Relaxed point defects in MnFe4Ga (P-1)

Each is one defect in a periodic cell, named by the atoms that it adds and removes. Nearby atoms may have rearranged, and its site needn't be the most stable one. Unless it was free, the lattice is the bulk crystal's, which may come from another functional.

One interstitial H atom (Fe8Ga2HMn2, net moment 27.3 μB), relaxed in r2SCAN with the lattice free:
13
Lattice="4.7997 0.0171 0.0967 -1.6515 5.434 0.003 0.9742 3.2869 5.8401" pbc="T T T"
H 1.574 2.847 0.166
Mn 0.723 1.113 0.588
Fe -0.107 3.771 0.629
Ga 1.261 5.721 1.736
Fe 2.08 3.011 1.793
Fe 4.27 2.205 2.646
Fe 3.46 4.886 2.594
Fe -0.149 6.775 3.525
Fe 0.662 4.094 3.577
Ga 2.86 3.259 4.435
Fe 2.042 5.969 4.378
Fe 4.228 5.21 5.542
Mn 3.399 7.868 5.583
